Relaxed structures: NiIn2

In NiIn2, a fraction x of the In atoms was replaced by Al. Every composition used one cell of 12 atoms with 8 of these sites, and the atoms and the lattice relaxed.

NiIn2 (Fm-3m), relaxed in MS1 (VASP):
{"group": "Fm-3m", "cell": {"a": 6.148}, "sites": [["In", "8c", 0.25, 0.25, 0.25], ["Ni", "4a", 0, 0, 0]]}

NiIn2 (Fm-3m), relaxed in BLYP (SIESTA):
{"group": "Fm-3m", "cell": {"a": 6.368}, "sites": [["In", "8c", 0.25, 0.25, 0.25], ["Ni", "4a", 0, 0, 0]]}

Ni4Al3In5 (P-43m), relaxed in PBEsol (our DFT code):
{"group": "P-43m", "cell": {"a": 5.955}, "sites": [["Al", "3c", 0, 0.5, 0.5], ["In", "1a", 0, 0, 0], ["In", "1b", 0.5, 0.5, 0.5], ["In", "3d", 0, 0, 0.5], ["Ni", "4e", 0.2559, 0.2559, 0.7441]]}

Ni4Al3In5 (P-43m), relaxed in MS1 (VASP):
{"group": "P-43m", "cell": {"a": 5.966}, "sites": [["Al", "3c", 0, 0.5, 0.5], ["In", "1a", 0, 0, 0], ["In", "1b", 0.5, 0.5, 0.5], ["In", "3d", 0, 0, 0.5], ["Ni", "4e", 0.256, 0.256, 0.744]]}

Ni4Al3In5 (P-43m), relaxed in HSE06 (our DFT code):
{"group": "P-43m", "cell": {"a": 5.983}, "sites": [["Al", "3c", 0, 0.5, 0.5], ["In", "1a", 0, 0, 0], ["In", "1b", 0.5, 0.5, 0.5], ["In", "3d", 0, 0, 0.5], ["Ni", "4e", 0.2562, 0.2562, 0.7438]]}

Ni4Al3In5 (P-43m), relaxed in HISS (our DFT code):
{"group": "P-43m", "cell": {"a": 5.956}, "sites": [["Al", "3c", 0, 0.5, 0.5], ["In", "1a", 0, 0, 0], ["In", "1b", 0.5, 0.5, 0.5], ["In", "3d", 0, 0, 0.5], ["Ni", "4e", 0.256, 0.256, 0.744]]}

NiAlIn (F-43m), relaxed in r2SCAN (our DFT code):
{"group": "F-43m", "cell": {"a": 5.915}, "sites": [["Al", "4c", 0.25, 0.25, 0.25], ["In", "4d", 0.25, 0.25, 0.75], ["Ni", "4a", 0, 0, 0]]}

NiAlIn (F-43m), relaxed in PBEsol (our DFT code):
{"group": "F-43m", "cell": {"a": 5.893}, "sites": [["Al", "4c", 0.25, 0.25, 0.25], ["In", "4d", 0.25, 0.25, 0.75], ["Ni", "4a", 0, 0, 0]]}

NiAlIn (F-43m), relaxed in LDA (GPAW):
{"group": "F-43m", "cell": {"a": 5.824}, "sites": [["Al", "4c", 0.25, 0.25, 0.25], ["In", "4d", 0.25, 0.25, 0.75], ["Ni", "4a", 0, 0, 0]]}

NiAlIn (F-43m), relaxed in MS1 (VASP):
{"group": "F-43m", "cell": {"a": 5.903}, "sites": [["Al", "4c", 0.25, 0.25, 0.25], ["In", "4d", 0.25, 0.25, 0.75], ["Ni", "4a", 0, 0, 0]]}

NiAlIn (F-43m), relaxed in HSE06 (our DFT code):
{"group": "F-43m", "cell": {"a": 5.917}, "sites": [["Al", "4c", 0.25, 0.25, 0.25], ["In", "4d", 0.25, 0.25, 0.75], ["Ni", "4a", 0, 0, 0]]}

NiAlIn (F-43m), relaxed in HISS (our DFT code):
{"group": "F-43m", "cell": {"a": 5.893}, "sites": [["Al", "4c", 0.25, 0.25, 0.25], ["In", "4d", 0.25, 0.25, 0.75], ["Ni", "4a", 0, 0, 0]]}

NiAlIn (F-43m), relaxed in BLYP (SIESTA):
{"group": "F-43m", "cell": {"a": 6.064}, "sites": [["Al", "4c", 0.25, 0.25, 0.25], ["In", "4d", 0.25, 0.25, 0.75], ["Ni", "4a", 0, 0, 0]]}

Ni2Al3In (Pn-3m), relaxed in PBEsol (our DFT code):
{"group": "Pn-3m", "origin": 2, "cell": {"a": 5.771}, "sites": [["Al", "6d", 0.25, 0.25, 0.75], ["In", "2a", 0.25, 0.25, 0.25], ["Ni", "4c", 0, 0, 0.5]]}

Ni2Al3In (Pn-3m), relaxed in MS1 (VASP):
{"group": "Pn-3m", "origin": 2, "cell": {"a": 5.781}, "sites": [["Al", "6d", 0.25, 0.25, 0.75], ["In", "2a", 0.25, 0.25, 0.25], ["Ni", "4c", 0, 0, 0.5]]}

Ni2Al3In (Pn-3m), relaxed in HSE06 (our DFT code):
{"group": "Pn-3m", "origin": 2, "cell": {"a": 5.787}, "sites": [["Al", "6d", 0.25, 0.25, 0.75], ["In", "2a", 0.25, 0.25, 0.25], ["Ni", "4c", 0, 0, 0.5]]}

Ni2Al3In (Pn-3m), relaxed in HISS (our DFT code):
{"group": "Pn-3m", "origin": 2, "cell": {"a": 5.766}, "sites": [["Al", "6d", 0.25, 0.25, 0.75], ["In", "2a", 0.25, 0.25, 0.25], ["Ni", "4c", 0, 0, 0.5]]}

NiAl2 (Fm-3m), relaxed in MS1 (VASP):
{"group": "Fm-3m", "cell": {"a": 5.637}, "sites": [["Al", "8c", 0.25, 0.25, 0.25], ["Ni", "4a", 0, 0, 0]]}

NiAl2 (Fm-3m), relaxed in HISS (our DFT code):
{"group": "Fm-3m", "cell": {"a": 5.618}, "sites": [["Al", "8c", 0.25, 0.25, 0.25], ["Ni", "4a", 0, 0, 0]]}

NiAl2 (Fm-3m), relaxed in BLYP (SIESTA):
{"group": "Fm-3m", "cell": {"a": 5.754}, "sites": [["Al", "8c", 0.25, 0.25, 0.25], ["Ni", "4a", 0, 0, 0]]}
